Relaxed point defects in MgCaW2N4 (P-3m1)

Each is one defect in a periodic cell, named by the atoms that it adds and removes. Nearby atoms may have rearranged, and its site needn't be the most stable one. Unless it was free, the lattice is the bulk crystal's, which may come from another functional.

Ca in place of one N atom (Ca13Mg12N47W24, charge +2, atomic moments summing to 0.9 μB), loosely relaxed in r2SCAN+rVV10:
96
Lattice="8.8625 5.1168 0 0 10.2336 0 0 0 10.9768" pbc="T T T"
Mg 5.922 5.127 0.023
Mg 3.024 5.2 0.007
Mg 1.503 7.582 0.007
Mg 4.321 7.7 0.01
Mg 2.935 10.242 0.02
Mg 8.861 10.209 0.017
Mg 5.842 10.3 0.007
Mg 7.353 12.687 0.007
Mg 4.545 12.813 0.008
Ca 0.046 1.726 0.363
N 2.955 1.72 1.344
N 1.471 4.235 1.341
N 4.426 4.265 1.336
N 7.384 4.267 1.345
N 2.943 6.826 1.338
N 5.884 6.834 1.344
N 7.391 9.343 1.342
N 1.454 9.411 1.34
N 4.425 9.384 1.336
N 5.91 11.933 1.336
N 8.86 11.934 1.331
W 5.905 3.41 2.635
W 1.47 5.969 2.631
W 4.414 5.974 2.637
W 2.943 8.535 2.636
W 5.897 8.527 2.647
W 4.434 11.089 2.635
W 7.385 11.082 2.631
W 8.854 13.646 2.644
W 0 3.411 2.71
W 2.955 3.414 2.652
W 7.339 5.98 2.694
W 1.517 11.107 2.712
N 1.484 4.275 3.914
N 4.436 4.269 3.886
N 2.941 6.825 3.882
N 5.874 6.843 3.912
N 8.861 6.82 3.941
N 1.467 9.358 3.908
N 4.419 9.386 3.883
N 7.371 9.392 3.909
N 5.913 11.938 3.881
N 8.859 11.931 3.877
N 2.983 11.953 3.919
N 7.389 14.472 3.903
Ca 1.483 2.56 5.514
Ca 4.451 2.571 5.496
Ca 2.971 5.122 5.494
Ca 5.922 5.124 5.491
Ca 1.47 7.658 5.493
Ca 4.412 7.689 5.496
Ca 7.38 7.676 5.509
Ca 2.941 10.237 5.498
Ca 5.891 10.237 5.492
Ca 8.861 10.224 5.5
Ca 7.391 12.774 5.492
Ca 8.86 15.344 5.503
N 0.002 3.41 7.124
N 2.974 3.42 7.098
N 1.485 5.951 7.098
N 4.448 5.985 7.097
N 7.389 5.97 7.127
N 0.001 8.511 7.1
N 2.936 8.531 7.099
N 5.894 8.535 7.1
N 1.478 11.086 7.124
N 4.422 11.099 7.098
N 7.381 11.067 7.099
N 5.933 13.649 7.098
W 4.475 4.287 8.337
W 0.003 6.779 8.34
W 4.397 9.401 8.34
W 0.004 1.705 8.361
W 2.968 1.717 8.354
W 1.497 4.265 8.355
W 2.957 6.822 8.352
W 5.903 6.835 8.358
W 1.474 9.367 8.357
W 7.374 9.38 8.358
W 5.912 11.938 8.351
W 7.396 14.484 8.357
N 3.082 3.483 9.595
N 4.449 5.992 9.65
N 0.001 8.392 9.602
N 5.792 8.596 9.605
N 5.938 13.65 9.649
N 1.446 0.873 9.705
N 0.003 3.37 9.705
N 1.487 5.944 9.65
N 7.427 5.992 9.718
N 2.927 8.534 9.651
N 4.415 11.107 9.651
N 7.377 11.059 9.651
Mg 1.965 2.828 10.935
Mg 6.92 7.903 10.938
Mg 8.835 14.829 10.933

Ca in place of one W atom (Ca13Mg12N48W23, charge -2, atomic moments summing to 1.7 μB), relaxed in r2SCAN+rVV10:
96
Lattice="8.8625 5.1168 0 0 10.2336 0 0 0 10.9768" pbc="T T T"
Mg 2.957 5.094 0.009
Mg 5.925 5.131 0.011
Mg 4.411 7.683 0.01
Mg 5.889 10.246 0.01
Mg 8.858 10.211 0.012
Mg 7.406 12.798 0.009
Mg 0.015 0.009 0.07
Mg 1.476 2.539 0.068
Mg 2.935 10.242 0.06
N 1.48 4.252 1.327
N 4.467 4.291 1.317
N 2.957 6.777 1.321
N 5.867 6.842 1.319
N 8.723 6.904 1.28
N 1.483 9.215 1.279
N 4.408 9.394 1.332
N 7.346 9.406 1.319
N 8.856 11.894 1.317
N 3.099 12.017 1.279
N 5.948 11.957 1.32
N 7.393 14.498 1.326
W 3.003 3.437 2.624
W 5.937 3.428 2.621
W 1.475 5.933 2.621
W 4.433 5.97 2.619
W 7.351 6.008 2.627
W 2.923 8.458 2.622
W 5.872 8.547 2.621
W 8.804 8.536 2.626
Ca 1.48 11.084 2.601
W 4.477 11.145 2.622
W 7.387 11.084 2.619
W 8.861 13.595 2.624
N 1.48 4.249 3.873
N 4.463 4.286 3.884
N 2.952 6.781 3.881
N 5.872 6.842 3.883
N 8.737 6.898 3.923
N 1.486 9.226 3.922
N 4.405 9.396 3.865
N 7.348 9.4 3.883
N 8.858 11.9 3.884
N 3.092 12.011 3.922
N 5.943 11.959 3.882
N 7.395 14.5 3.875
Ca 1.479 2.538 5.419
Ca 0.018 10.242 5.416
Ca 2.936 10.243 5.427
Ca 4.477 2.586 5.505
Ca 2.958 5.09 5.476
Ca 5.933 5.135 5.472
Ca 1.474 7.621 5.503
Ca 4.406 7.686 5.473
Ca 7.341 7.699 5.498
Ca 5.886 10.248 5.473
Ca 8.859 10.202 5.472
Ca 7.411 12.8 5.476
N 1.477 0.852 7.1
N 0.003 3.4 7.094
N 2.955 3.402 7.094
N 1.478 5.942 7.1
N 4.434 5.969 7.086
N 7.396 5.972 7.094
N 0.008 8.532 7.094
N 2.948 8.532 7.094
N 5.889 8.538 7.1
N 4.425 11.089 7.094
N 7.387 11.083 7.086
N 5.933 13.657 7.1
W 4.437 4.265 8.349
W 0.001 6.816 8.349
W 2.956 6.816 8.349
W 5.907 6.823 8.349
W 7.384 9.381 8.349
W 5.914 11.941 8.349
W 0.003 1.704 8.358
W 1.479 4.252 8.353
W 1.478 9.381 8.357
W 4.424 9.385 8.352
W 2.954 11.938 8.357
W 7.396 14.502 8.353
N 2.955 3.414 9.644
N 5.918 3.416 9.647
N 1.477 5.957 9.647
N 4.43 5.97 9.646
N 7.382 5.969 9.645
N 2.955 8.524 9.644
N 5.896 8.534 9.647
N 8.86 8.531 9.645
N 4.434 11.086 9.643
N 7.383 11.086 9.646
N 8.86 13.642 9.644
N 1.476 0.853 9.657
Mg 4.464 2.579 10.969
Mg 1.474 7.634 10.97
Mg 7.35 7.694 10.975

Mg in place of one N atom (Ca12Mg13N47W24, charge +1, atomic moments summing to 1.6 μB), loosely relaxed in r2SCAN+rVV10:
96
Lattice="8.8625 5.1168 0 0 10.2336 0 0 0 10.9768" pbc="T T T"
Mg 1.902 2.796 0
Mg 5.931 5.131 0.024
Mg 3.018 5.187 0.016
Mg 1.503 7.581 0.016
Mg 4.33 7.697 0.015
Mg 0.005 9.75 0.001
Mg 2.931 10.246 0.023
Mg 8.861 10.206 0.024
Mg 5.839 10.309 0.015
Mg 7.357 12.701 0.016
Mg 4.527 12.815 0.015
Mg 8.853 6.832 0.406
N 1.511 4.303 1.331
N 4.44 4.269 1.337
N 0 6.811 1.337
N 2.954 6.822 1.346
N 5.856 6.832 1.333
N 1.498 9.33 1.332
N 4.424 9.385 1.338
N 7.351 9.42 1.333
N 3.009 11.946 1.332
N 5.908 11.939 1.346
N 7.368 14.448 1.331
W 2.965 3.419 2.643
W 1.48 5.969 2.641
W 4.426 5.974 2.641
W 7.359 5.957 2.613
W 2.951 8.523 2.642
W 5.893 8.536 2.644
W 8.859 8.557 2.614
W 1.502 11.071 2.613
W 4.433 11.091 2.642
W 7.379 11.088 2.641
W 5.91 13.641 2.641
W 8.861 13.63 2.643
N 0 1.706 3.839
N 2.963 1.724 3.893
N 1.496 4.263 3.893
N 4.44 4.27 3.892
N -0.001 6.811 3.892
N 2.952 6.821 3.896
N 5.897 6.839 3.893
N 1.466 9.363 3.892
N 4.42 9.387 3.893
N 7.365 9.382 3.893
N 5.908 11.941 3.896
N 7.396 14.481 3.893
Ca 0 0.01 5.474
Ca 1.469 2.553 5.474
Ca 4.438 2.567 5.494
Ca 0 5.097 5.484
Ca 2.965 5.117 5.494
Ca 5.925 5.127 5.484
Ca 1.473 7.665 5.494
Ca 4.425 7.684 5.493
Ca 7.394 7.67 5.473
Ca 2.937 10.243 5.483
Ca 5.898 10.234 5.493
Ca 7.391 12.783 5.493
N 1.468 0.858 7.136
N 0.001 3.399 7.135
N 2.959 3.413 7.103
N 1.48 5.95 7.102
N 4.448 5.981 7.101
N 7.396 5.976 7.135
N 0.001 8.524 7.103
N 2.937 8.536 7.101
N 5.905 8.53 7.1
N 4.416 11.098 7.101
N 7.385 11.067 7.101
N 5.927 13.653 7.102
W 4.464 4.282 8.346
W 0.001 6.787 8.346
W 4.401 9.399 8.344
W 0.001 1.705 8.389
W 2.958 1.718 8.369
W 1.49 4.259 8.37
W 2.955 6.822 8.353
W 5.908 6.835 8.368
W 1.469 9.373 8.369
W 7.375 9.375 8.369
W 5.91 11.939 8.353
W 7.397 14.491 8.37
N 3.054 3.47 9.617
N -0.001 8.413 9.618
N 5.803 8.589 9.616
N 1.42 0.886 9.749
N 1.484 5.95 9.652
N 4.444 5.988 9.652
N 7.44 6.005 9.75
N 2.931 8.531 9.651
N 4.417 11.104 9.651
N 7.376 11.067 9.652
N 5.93 13.649 9.652
N 8.86 8.462 9.75
Mg 6.953 7.921 10.973

Mg in place of one N atom (Ca12Mg13N47W24, charge +3), loosely relaxed in r2SCAN+rVV10:
96
Lattice="8.8625 5.1168 0 0 10.2336 0 0 0 10.9768" pbc="T T T"
Mg 1.927 2.838 0.008
Mg 5.922 5.127 0.009
Mg 3.028 5.202 0.004
Mg 1.51 7.576 0.004
Mg 4.332 7.701 0.006
Mg 6.946 7.931 0.008
Mg 2.934 10.245 0.009
Mg 8.86 10.218 0.01
Mg 5.835 10.308 0.006
Mg 7.348 12.687 0.004
Mg 4.531 12.814 0.003
Mg 8.849 14.817 0.011
Mg 0.019 1.692 0.118
N 1.478 4.285 1.347
N 4.423 4.263 1.342
N 5.883 6.833 1.347
N 1.482 9.366 1.348
N 4.428 9.383 1.343
N 7.363 9.399 1.348
N 2.966 11.941 1.347
N 8.859 11.946 1.342
N 7.37 14.484 1.346
N 2.95 6.824 1.351
N 5.903 11.942 1.351
W 2.941 3.413 2.649
W 5.901 3.413 2.637
W 1.471 5.973 2.637
W 4.42 5.968 2.637
W 7.367 5.977 2.629
W 2.951 8.528 2.638
W 5.9 8.532 2.645
W 8.843 8.542 2.63
W 1.493 11.074 2.641
W 4.427 11.089 2.638
W 7.38 11.097 2.637
W 8.854 13.652 2.649
N 2.95 1.704 3.897
N 1.467 4.261 3.894
N 4.429 4.264 3.885
N 7.383 4.273 3.893
N 2.949 6.82 3.887
N 5.91 6.817 3.89
N 8.859 6.824 3.86
N 1.477 9.385 3.896
N 4.427 9.383 3.885
N 7.39 9.383 3.89
N 5.906 11.945 3.887
N 8.861 11.941 3.885
Ca 0.001 0.007 5.501
Ca 1.471 2.555 5.5
Ca 4.437 2.562 5.505
Ca 0.001 5.11 5.508
Ca 2.961 5.117 5.503
Ca 5.915 5.12 5.507
Ca 1.478 7.668 5.505
Ca 4.427 7.678 5.502
Ca 7.394 7.67 5.503
Ca 2.95 10.236 5.51
Ca 5.904 10.236 5.503
Ca 7.389 12.786 5.503
N 0.003 3.407 7.133
N 2.965 3.414 7.105
N 1.485 5.951 7.106
N 4.448 5.981 7.106
N 7.391 5.97 7.132
N 0.003 8.517 7.105
N 2.943 8.53 7.107
N 5.905 8.531 7.105
N 1.478 11.086 7.133
N 4.424 11.096 7.106
N 7.384 11.068 7.106
N 5.929 13.648 7.107
W 4.469 4.282 8.348
W 0.004 6.781 8.348
W 4.403 9.398 8.348
W 0.005 1.703 8.357
W 2.964 1.718 8.368
W 1.497 4.259 8.369
W 2.958 6.82 8.357
W 5.908 6.837 8.37
W 1.472 9.367 8.368
W 7.373 9.376 8.37
W 5.912 11.938 8.357
W 7.401 14.484 8.369
N 3.064 3.472 9.614
N 0.003 8.402 9.613
N 5.804 8.588 9.619
N 1.422 0.884 9.737
N 0.008 3.34 9.745
N 1.488 5.944 9.655
N 4.45 5.99 9.656
N 7.449 5.999 9.743
N 2.93 8.532 9.655
N 4.415 11.106 9.655
N 7.377 11.061 9.656
N 5.936 13.648 9.654

Mg in place of one N atom (Ca12Mg13N47W24, charge -1), loosely relaxed in r2SCAN+rVV10:
96
Lattice="8.8625 5.1168 0 0 10.2336 0 0 0 10.9768" pbc="T T T"
Mg 0 5.08 0.031
Mg 5.94 5.135 0.031
Mg 3.009 5.174 0.013
Mg 1.498 7.6 0.014
Mg 4.355 7.696 0.015
Mg 2.921 10.253 0.032
Mg 5.852 10.289 0.015
Mg 7.364 12.715 0.014
Mg 4.507 12.811 0.014
Mg 0.003 1.704 0.819
N 1.523 4.318 1.314
N 4.447 4.273 1.322
N 0 6.805 1.323
N 2.954 6.823 1.326
N 5.837 6.833 1.317
N 1.501 9.314 1.317
N 4.418 9.389 1.326
N 7.34 9.437 1.318
N 5.908 11.939 1.326
N 3.024 11.952 1.316
N 7.361 14.43 1.314
W 2.978 3.427 2.63
W 7.324 5.936 2.626
W 1.489 5.97 2.632
W 4.421 5.98 2.632
W 2.948 8.515 2.634
W 5.885 8.541 2.635
W 8.86 8.597 2.626
W 1.536 11.052 2.626
W 4.438 11.098 2.634
W 7.371 11.089 2.632
W 5.913 13.633 2.632
W 8.861 13.616 2.631
N 8.861 6.823 3.84
N 2.992 1.75 3.889
N 1.531 4.276 3.89
N 4.446 4.274 3.886
N 2.953 6.821 3.891
N 5.869 6.863 3.894
N 1.458 9.325 3.89
N 4.417 9.389 3.886
N 7.33 9.395 3.894
N 5.908 11.941 3.891
N 8.861 11.921 3.886
N 7.402 14.445 3.891
Ca 0 0.008 5.44
Ca 1.47 2.555 5.44
Ca 0.001 5.086 5.443
Ca 5.935 5.131 5.444
Ca 7.391 7.672 5.441
Ca 2.927 10.25 5.441
Ca 4.443 2.573 5.476
Ca 2.974 5.117 5.477
Ca 1.47 7.658 5.476
Ca 4.421 7.691 5.478
Ca 5.889 10.235 5.478
Ca 7.395 12.775 5.477
N 1.468 0.859 7.111
N 0.001 3.399 7.11
N 2.959 3.412 7.087
N 1.479 5.95 7.085
N 4.45 5.978 7.086
N 7.397 5.975 7.11
N 0.002 8.524 7.087
N 2.939 8.539 7.086
N 5.905 8.53 7.087
N 4.415 11.095 7.086
N 7.387 11.066 7.085
N 5.927 13.654 7.086
W 1.486 4.26 8.35
W 4.458 4.278 8.334
W 0.002 6.793 8.334
W 2.956 6.822 8.34
W 5.911 6.829 8.35
W 4.408 9.395 8.335
W 7.381 9.377 8.35
W 5.91 11.939 8.34
W 0.002 1.704 8.378
W 2.957 1.711 8.35
W 1.474 9.376 8.351
W 7.394 14.492 8.35
N 3.037 3.459 9.609
N 1.483 5.955 9.638
N 4.441 5.983 9.638
N 0 8.432 9.609
N 2.938 8.53 9.638
N 5.825 8.576 9.611
N 4.422 11.099 9.638
N 7.379 11.072 9.638
N 5.924 13.647 9.638
N 1.442 0.873 9.705
N 7.418 5.99 9.704
N 8.861 8.489 9.704
Mg 1.819 2.759 10.932
Mg 7.042 7.873 10.935
Mg 8.86 14.953 10.933

Mg in place of one N atom (Ca12Mg13N47W24, charge -3), loosely relaxed in r2SCAN+rVV10:
96
Lattice="8.8625 5.1168 0 0 10.2336 0 0 0 10.9768" pbc="T T T"
Mg 0 0.004 0.037
Mg 1.478 2.564 0.037
Mg 4.439 2.575 0.002
Mg 2.968 5.126 0.003
Mg 5.916 5.128 0.025
Mg 1.472 7.668 0.002
Mg 4.423 7.693 0.002
Mg 7.384 7.681 0.038
Mg 2.946 10.244 0.024
Mg 5.893 10.24 0.002
Mg 8.862 10.23 0.023
Mg 7.389 12.783 0.002
N 0.001 1.709 1.313
N 3.011 1.75 1.284
N 1.541 4.299 1.284
N 4.442 4.275 1.309
N 0 6.815 1.309
N 2.956 6.828 1.301
N 5.851 6.867 1.281
N 1.472 9.317 1.283
N 4.424 9.391 1.308
N 7.322 9.417 1.282
N 5.908 11.945 1.301
N 7.392 14.432 1.281
W 2.969 3.428 2.609
W 7.286 5.918 2.558
W 1.492 5.982 2.604
W 4.417 5.985 2.605
W 2.95 8.519 2.602
W 5.894 8.542 2.606
W 8.861 8.644 2.559
W 1.57 11.037 2.564
W 4.442 11.104 2.602
W 7.367 11.101 2.604
W 5.909 13.636 2.604
W 8.86 13.632 2.607
N 1.506 4.296 3.859
N 4.444 4.278 3.875
N -0.001 6.811 3.874
N 2.953 6.829 3.875
N 5.869 6.841 3.859
N 1.484 9.345 3.856
N 4.413 9.397 3.87
N 7.354 9.414 3.859
N 5.906 11.946 3.875
N 2.992 11.958 3.856
N 7.376 14.463 3.859
Mg 8.851 6.839 4.131
Ca 5.99 5.171 5.429
Ca 8.861 10.143 5.429
Ca 2.871 10.287 5.436
Ca 4.461 2.585 5.47
Ca 2.986 5.136 5.468
Ca 1.473 7.643 5.472
Ca 4.402 7.706 5.466
Ca 5.872 10.253 5.466
Ca 7.39 12.762 5.469
Ca 1.63 2.648 5.608
Ca 7.242 7.761 5.643
Ca 0.001 10.062 5.598
N 1.477 0.859 7.144
N 0.002 3.413 7.145
N 5.927 3.431 7.095
N 3.016 3.451 7.146
N 1.476 5.952 7.094
N 4.457 5.982 7.093
N 7.389 5.975 7.146
N 0.003 8.464 7.146
N 2.937 8.55 7.089
N 5.843 8.573 7.138
N 4.41 11.1 7.09
N 7.393 11.067 7.093
W 0.002 1.71 8.394
W 2.96 1.714 8.377
W 1.484 4.27 8.378
W 4.454 4.282 8.372
W 0.002 6.804 8.37
W 2.96 6.83 8.352
W 5.91 6.83 8.38
W 1.477 9.381 8.377
W 4.416 9.396 8.371
W 7.386 9.385 8.379
W 5.911 11.941 8.352
W 7.39 14.497 8.379
N 1.481 0.856 9.683
N 0 3.422 9.685
N 2.965 3.426 9.669
N 5.913 3.414 9.66
N 1.481 5.973 9.66
N 4.429 5.981 9.661
N 7.38 5.972 9.685
N 2.947 8.532 9.661
N 5.9 8.539 9.672
N 4.43 11.1 9.662
N 7.38 11.09 9.661
N 8.861 13.636 9.669

Mg in place of one N atom (Ca12Mg13N47W24, charge +2, atomic moments summing to 0.8 μB), loosely relaxed in r2SCAN+rVV10:
96
Lattice="8.8625 5.1168 0 0 10.2336 0 0 0 10.9768" pbc="T T T"
Mg 1.906 2.822 0.003
Mg 0.002 5.095 0.018
Mg 5.927 5.126 0.02
Mg 3.025 5.195 0.011
Mg 1.504 7.581 0.012
Mg 4.33 7.698 0.01
Mg 2.933 10.247 0.016
Mg 5.84 10.308 0.01
Mg 7.353 12.69 0.011
Mg 4.527 12.815 0.012
Mg 8.845 14.847 -0.001
Mg 8.853 6.827 0.258
N 1.517 4.311 1.339
N 4.435 4.266 1.342
N 0.001 6.818 1.34
N 2.955 6.828 1.347
N 5.885 6.825 1.339
N 1.481 9.363 1.339
N 4.428 9.383 1.337
N 7.376 9.394 1.338
N 2.979 11.947 1.341
N 5.905 11.934 1.348
N 7.364 14.44 1.339
W 0.034 3.435 2.621
W 2.958 3.42 2.647
W 7.376 5.932 2.621
W 1.483 5.979 2.641
W 4.43 5.974 2.639
W 2.954 8.532 2.636
W 5.906 8.528 2.641
W 1.485 11.088 2.624
W 4.43 11.085 2.636
W 7.383 11.083 2.638
W 5.904 13.634 2.642
W 8.856 13.639 2.645
N 0.002 1.707 3.85
N 2.95 1.702 3.893
N 1.491 4.27 3.898
N 4.438 4.268 3.892
N 2.956 6.826 3.891
N 5.907 6.835 3.888
N 1.477 9.387 3.891
N 4.426 9.383 3.884
N 7.378 9.375 3.887
N 5.907 11.934 3.891
N 8.862 11.932 3.89
N 7.39 14.48 3.898
Ca 1.47 2.556 5.492
Ca 4.436 2.564 5.497
Ca 2.965 5.12 5.499
Ca 5.921 5.127 5.493
Ca 8.861 5.125 5.49
Ca 1.474 7.669 5.496
Ca 4.427 7.682 5.496
Ca 7.394 7.67 5.483
Ca 2.945 10.238 5.501
Ca 5.901 10.233 5.496
Ca 8.86 10.219 5.495
Ca 7.388 12.781 5.499
N 1.47 0.857 7.139
N 0 3.403 7.135
N 2.961 3.414 7.105
N 1.48 5.951 7.103
N 4.447 5.981 7.104
N 7.392 5.974 7.135
N 0 8.521 7.104
N 2.936 8.533 7.104
N 5.902 8.531 7.102
N 4.418 11.099 7.104
N 7.383 11.068 7.104
N 5.926 13.652 7.103
W 4.464 4.282 8.348
W 0.002 6.785 8.347
W 4.397 9.401 8.345
W 2.958 1.719 8.372
W 1.492 4.26 8.37
W 2.954 6.821 8.355
W 5.905 6.837 8.368
W 8.862 6.823 8.377
W 1.467 9.371 8.371
W 7.371 9.377 8.368
W 5.909 11.94 8.355
W 7.397 14.487 8.369
N 3.057 3.472 9.618
N 5.795 8.593 9.614
N 8.861 13.524 9.617
N 1.485 5.948 9.653
N 4.446 5.99 9.654
N 7.442 6.006 9.749
N 2.927 8.533 9.654
N 8.859 8.46 9.749
N 4.414 11.107 9.655
N 7.375 11.063 9.653
N 5.931 13.648 9.654
N 1.409 0.892 9.757
Mg 6.94 7.927 10.964

Mg in place of one N atom (Ca12Mg13N47W24, charge -2, atomic moments summing to 0.6 μB), loosely relaxed in r2SCAN+rVV10:
96
Lattice="8.8625 5.1168 0 0 10.2336 0 0 0 10.9768" pbc="T T T"
Mg 0 0.006 0.04
Mg 1.477 2.564 0.039
Mg 4.439 2.574 0.004
Mg -0.001 5.116 0.023
Mg 2.967 5.124 0.003
Mg 5.914 5.126 0.023
Mg 1.472 7.669 0.003
Mg 4.424 7.691 0.003
Mg 7.385 7.681 0.039
Mg 2.948 10.243 0.023
Mg 5.895 10.241 0.003
Mg 7.39 12.786 0.003
N 0.001 1.711 1.33
N 3.007 1.748 1.291
N 1.537 4.297 1.288
N 4.44 4.274 1.31
N 0 6.819 1.31
N 2.955 6.827 1.301
N 5.855 6.864 1.286
N 1.472 9.322 1.29
N 4.425 9.39 1.31
N 7.326 9.415 1.286
N 5.909 11.944 1.301
N 7.391 14.438 1.288
W 2.968 3.427 2.612
W 7.28 5.915 2.573
W 1.491 5.983 2.604
W 4.415 5.985 2.604
W 2.951 8.516 2.602
W 5.894 8.541 2.609
W 8.861 8.659 2.571
W 1.578 11.033 2.576
W 4.444 11.103 2.603
W 7.369 11.101 2.603
W 5.908 13.633 2.604
W 8.86 13.633 2.612
N 1.507 4.3 3.866
N 4.441 4.276 3.873
N 2.953 6.828 3.873
N 5.866 6.839 3.864
N 1.487 9.344 3.864
N 4.418 9.394 3.87
N 7.354 9.416 3.863
N 5.908 11.945 3.873
N 8.862 11.932 3.873
N 2.994 11.957 3.864
N 7.373 14.461 3.865
Mg 8.855 6.833 4.114
Ca 0 5.045 5.431
Ca 5.975 5.161 5.431
Ca 2.889 10.276 5.436
Ca 4.463 2.582 5.463
Ca 2.987 5.14 5.463
Ca 1.477 7.644 5.463
Ca 4.4 7.7 5.46
Ca 5.876 10.256 5.46
Ca 7.387 12.76 5.464
Ca 1.617 2.643 5.627
Ca 7.246 7.76 5.643
Ca 0.001 10.078 5.626
N 1.478 0.858 7.135
N 0 3.416 7.137
N 3.007 3.446 7.136
N 5.924 3.427 7.094
N 1.476 5.956 7.094
N 4.45 5.982 7.094
N 7.387 5.975 7.137
N 0.001 8.474 7.136
N 2.941 8.543 7.094
N 5.855 8.564 7.136
N 4.417 11.099 7.094
N 7.389 11.073 7.094
W 0.002 1.71 8.39
W 2.963 1.714 8.375
W 1.486 4.273 8.376
W 4.45 4.278 8.365
W 0.002 6.808 8.365
W 2.957 6.826 8.351
W 5.904 6.83 8.377
W 1.48 9.378 8.375
W 4.417 9.395 8.366
W 7.382 9.39 8.377
W 5.911 11.944 8.351
W 7.387 14.494 8.377
N 1.481 0.856 9.676
N -0.001 3.422 9.677
N 2.965 3.423 9.663
N 5.911 3.415 9.656
N 1.48 5.974 9.656
N 4.43 5.978 9.656
N 7.381 5.973 9.677
N -0.001 8.521 9.663
N 2.95 8.531 9.657
N 5.897 8.54 9.664
N 4.431 11.097 9.656
N 7.382 11.092 9.656

Mg in place of one W atom (Ca12Mg13N48W23, charge -1, atomic moments summing to 0.9 μB), relaxed in r2SCAN+rVV10:
96
Lattice="8.8625 5.1168 0 0 10.2336 0 0 0 10.9768" pbc="T T T"
Mg 4.439 2.564 0.002
Mg 2.953 5.102 0.003
Mg 5.92 5.124 0.005
Mg 1.475 7.664 0.003
Mg 4.417 7.683 0.004
Mg 7.373 7.681 0.007
Mg 5.893 10.24 0.004
Mg 8.861 10.218 0.006
Mg 7.397 12.799 0.003
Mg 0.021 0.011 0.066
Mg 1.477 2.533 0.064
Mg 2.93 10.246 0.061
N 1.48 4.247 1.33
N 4.451 4.281 1.326
N 2.954 6.792 1.326
N 5.879 6.835 1.325
N 8.787 6.868 1.321
N 1.485 9.291 1.319
N 4.407 9.395 1.336
N 7.357 9.398 1.324
N 8.856 11.912 1.326
N 3.035 11.978 1.319
N 5.933 11.952 1.326
N 7.397 14.501 1.328
Mg 1.474 0.853 2.605
W 2.989 3.416 2.622
W 5.935 3.426 2.621
W 1.476 5.936 2.621
W 4.431 5.97 2.618
W 7.374 6.005 2.623
W 0.01 8.501 2.622
W 2.921 8.48 2.62
W 5.879 8.543 2.621
W 8.818 8.518 2.622
W 4.457 11.136 2.62
W 7.386 11.084 2.618
N 1.482 4.245 3.87
N 4.449 4.279 3.874
N 2.951 6.793 3.876
N 5.885 6.834 3.876
N 8.796 6.864 3.876
N 1.488 9.292 3.879
N 4.405 9.396 3.863
N 7.361 9.393 3.876
N 8.858 11.916 3.873
N 3.036 11.977 3.879
N 5.931 11.953 3.876
N 7.399 14.5 3.873
Ca 1.479 2.54 5.423
Ca 0.016 10.241 5.421
Ca 2.939 10.242 5.428
Ca 4.452 2.571 5.496
Ca 0 5.097 5.479
Ca 2.955 5.1 5.485
Ca 5.925 5.126 5.48
Ca 1.475 7.65 5.493
Ca 4.416 7.683 5.48
Ca 7.364 7.686 5.487
Ca 5.894 10.242 5.481
Ca 7.4 12.798 5.484
N 0.005 3.402 7.093
N 2.953 3.403 7.094
N 1.478 5.954 7.098
N 4.434 5.968 7.091
N 7.396 5.969 7.093
N 0.006 8.533 7.093
N 2.95 8.533 7.093
N 5.9 8.532 7.097
N 1.477 11.086 7.097
N 4.425 11.086 7.094
N 7.387 11.084 7.09
N 5.922 13.651 7.098
W 0.003 1.704 8.355
W 1.478 4.256 8.354
W 4.433 4.264 8.352
W 0.001 6.82 8.352
W 2.954 6.82 8.35
W 5.909 6.822 8.351
W 1.477 9.382 8.356
W 4.426 9.383 8.352
W 7.386 9.379 8.351
W 2.953 11.938 8.356
W 5.91 11.939 8.35
W 7.393 14.5 8.354
N -0.001 3.411 9.647
N 2.952 3.411 9.646
N 5.911 3.413 9.65
N 1.476 5.966 9.65
N 4.43 5.97 9.647
N 7.385 5.969 9.647
N 2.954 8.528 9.646
N 5.902 8.531 9.649
N 4.431 11.085 9.645
N 7.383 11.086 9.647
N 8.861 13.646 9.646
N 1.476 0.852 9.655
